Relaxed structures: R-3m NaHoS2(0001) on R-3c Al2O3(0001)

4 cells of NaHoS2(0001) on 3 of Al2O3(0001), with [11-20] along [10-10]; the film is strained by +4.6% and +4.6% in the plane and −3.6% along its normal. The learned potential PET-MAD placed the film on the substrate, for up to three pairs of terminations. DFT then relaxed up to 6 Å on each side of the interface, with the rest of the substrate held and the rest of the film rigid, and the same atoms of each slab alone.

The interface (48 Al, 12 Ho, 12 Na, 72 O and 24 S atoms), relaxed in r2SCAN+rVV10:
168
Lattice="0 8.2256 0 -7.1236 -4.1128 0 0 0 50.4" pbc="T T F"
Al -2.374 -1.37 7.506
Al -4.748 2.742 7.506
Al 0.001 2.742 7.506
O -6.32 -2.845 7.699
O -4.053 -1.332 7.698
O -6.249 0.062 7.698
O -1.5 0.062 7.698
O -3.945 1.268 7.699
O -6.427 2.781 7.698
O -1.678 2.781 7.698
O -3.874 4.175 7.698
O -1.571 5.381 7.699
Al -2.374 1.37 8.581
Al -4.749 5.483 8.581
Al 0 5.483 8.581
Al -4.749 0 8.845
Al 0 0 8.845
Al -2.374 4.112 8.845
O -5.489 -1.463 9.845
O -3.112 0.089 9.845
O -5.646 1.371 9.846
O -0.896 1.371 9.846
O -3.115 2.649 9.845
O -5.486 4.202 9.845
O -0.737 4.202 9.845
O -3.271 5.484 9.846
O -0.74 6.762 9.845
Al -4.749 2.741 10.72
Al 0 2.741 10.72
Al -2.374 6.854 10.72
Al -4.749 -2.742 11.177
Al -2.375 1.371 11.177
Al 0 5.484 11.177
O -6.396 -2.631 12.022
O -3.829 -1.371 12.022
O -6.396 -0.111 12.022
O -1.647 -0.111 12.022
O -4.022 1.482 12.022
O -6.203 2.742 12.022
O -1.454 2.742 12.022
O -4.022 4.001 12.022
O -1.647 5.595 12.022
Al -4.749 0 12.86
Al 0 0 12.86
Al -2.374 4.113 12.86
Al -2.374 -1.371 13.343
Al -4.749 2.742 13.343
Al 0 2.742 13.343
O -5.476 -1.259 14.181
O -3.295 0 14.181
O -5.476 1.26 14.181
O -0.727 1.259 14.181
O -3.102 2.853 14.181
O -5.669 4.113 14.181
O -0.92 4.113 14.181
O -3.102 5.372 14.181
O -0.727 6.966 14.181
Al -4.749 -2.742 15.019
Al -2.374 1.371 15.019
Al 0 5.484 15.019
Al -4.749 0 15.502
Al 0 0 15.502
Al -2.374 4.113 15.502
O -6.203 -2.742 16.34
O -4.022 -1.482 16.34
O -6.396 0.111 16.34
O -1.647 0.111 16.34
O -3.829 1.371 16.34
O -6.396 2.63 16.34
O -1.647 2.631 16.34
O -4.022 4.224 16.34
O -1.454 5.484 16.34
Al -2.374 -1.371 17.178
Al -4.749 2.742 17.178
Al 0 2.742 17.178
Al -4.749 -2.742 17.66
Al -2.374 1.371 17.66
Al 0 5.484 17.66
O -5.669 -1.371 18.499
O -3.102 -0.111 18.499
O -5.476 1.482 18.499
O -0.727 1.482 18.499
O -3.295 2.742 18.499
O -5.476 4.001 18.499
O -0.727 4.001 18.499
O -3.102 5.595 18.499
O -0.92 6.855 18.499
Al -4.717 -0.002 19.379
Al -2.391 4.145 19.364
Al -0.013 8.204 19.353
Al 0.001 2.74 19.675
Al -2.377 -1.367 19.849
Al -4.738 2.732 19.85
O -6.404 -2.753 20.706
O -4.028 -1.268 20.667
O -6.293 -0.054 20.736
O -1.466 0.001 20.677
O -4.013 1.242 20.701
O -6.406 2.846 20.66
O -3.817 4.11 20.664
O -1.637 5.377 20.657
O -1.532 2.802 20.766
Al -4.712 5.496 21.698
Al -0.022 5.525 21.679
Al -2.395 1.313 21.808
Al -4.7 -0.001 22.04
Al -2.407 4.132 22.006
Al -0.027 8.182 21.96
Al -0.034 2.758 22.161
O -5.521 -1.414 22.786
O -0.825 1.332 22.8
O -5.577 1.376 22.834
O -3.112 2.699 22.838
O -5.546 4.198 22.77
O -0.782 4.207 22.786
O -3.255 5.455 22.832
O -3.139 0.013 22.92
O -0.72 6.8 22.875
Al -4.736 2.806 23.405
Al -2.358 6.781 23.488
Na -6.382 -2.743 24.492
Na -6.882 0.94 24.541
S -1.981 5.877 25.739
S -5.233 3.255 25.775
S -5.373 -0.713 26.101
S -1.69 1.41 26.077
Ho -4.065 1.317 27.346
Ho -4.097 5.504 27.352
Ho -0.623 7.554 27.363
Ho -0.52 3.285 27.528
S -2.927 -0.732 28.848
S -6.524 1.396 28.776
S -2.961 3.457 28.797
S -6.455 -2.81 28.851
Na -5.306 -0.71 30.568
Na -1.744 1.346 30.568
Na -5.306 3.403 30.568
Na -1.744 5.459 30.568
S -4.119 1.346 32.296
S -0.557 3.402 32.296
S -4.119 5.459 32.296
S -0.557 7.515 32.296
Ho -6.492 -2.767 33.724
Ho -2.93 -0.71 33.724
Ho -6.492 1.346 33.724
Ho -2.93 3.402 33.724
S -5.306 -0.711 35.152
S -1.744 1.345 35.152
S -5.306 3.402 35.152
S -1.744 5.458 35.152
Na -4.119 1.346 36.88
Na -0.557 3.403 36.88
Na -4.119 5.459 36.88
Na -0.557 7.516 36.88
S -6.529 -2.767 38.629
S -2.898 -0.711 38.63
S -6.529 1.346 38.629
S -2.898 3.402 38.63
Ho -5.277 -0.713 40.023
Ho -5.277 3.4 40.023
Ho -1.777 1.341 40.121
Ho -1.777 5.454 40.121
S -4.149 1.345 41.484
S -4.149 5.458 41.484
S -0.513 3.401 41.567
S -0.513 7.513 41.567
Na -6.454 -2.769 42.856
Na -6.454 1.344 42.856

The strained slab of R-3m NaHoS2(0001) alone (12 Ho, 12 Na and 24 S atoms), relaxed in r2SCAN+rVV10:
48
Lattice="0 8.2256 0 -7.1236 -4.1128 0 0 0 32" pbc="T T F"
Na -6.527 -2.759 6.899
Na -6.527 1.354 6.899
S -5.334 -0.702 8.183
S -5.334 3.41 8.183
S -1.705 1.355 8.266
S -1.705 5.468 8.266
Ho -4.072 1.352 9.613
Ho -4.073 5.465 9.614
Ho -0.578 3.41 9.703
Ho -0.578 7.522 9.703
S -6.451 -2.76 11.095
S -2.956 -0.704 11.084
S -6.451 1.353 11.094
S -2.956 3.409 11.084
Na -5.298 -0.703 12.841
Na -1.736 1.354 12.841
Na -5.298 3.41 12.841
Na -1.736 5.467 12.841
S -4.111 1.353 14.568
S -0.549 3.41 14.568
S -4.111 5.466 14.568
S -0.549 7.523 14.568
Ho -6.484 -2.759 15.996
Ho -2.922 -0.703 15.996
Ho -6.484 1.354 15.996
Ho -2.922 3.41 15.996
S -5.298 -0.704 17.425
S -1.736 1.353 17.425
S -5.298 3.409 17.425
S -1.736 5.466 17.425
Na -4.111 1.354 19.153
Na -0.549 3.41 19.153
Na -4.111 5.467 19.153
Na -0.549 7.523 19.153
S -6.522 -2.759 20.901
S -2.89 -0.703 20.903
S -6.522 1.353 20.901
S -2.89 3.409 20.903
Ho -5.269 -0.705 22.295
Ho -5.269 3.407 22.295
Ho -1.769 1.348 22.394
Ho -1.769 5.461 22.394
S -4.141 1.353 23.757
S -0.505 3.408 23.84
S -4.141 5.465 23.757
S -0.505 7.521 23.84
Na -6.446 -2.761 25.129
Na -6.446 1.352 25.129
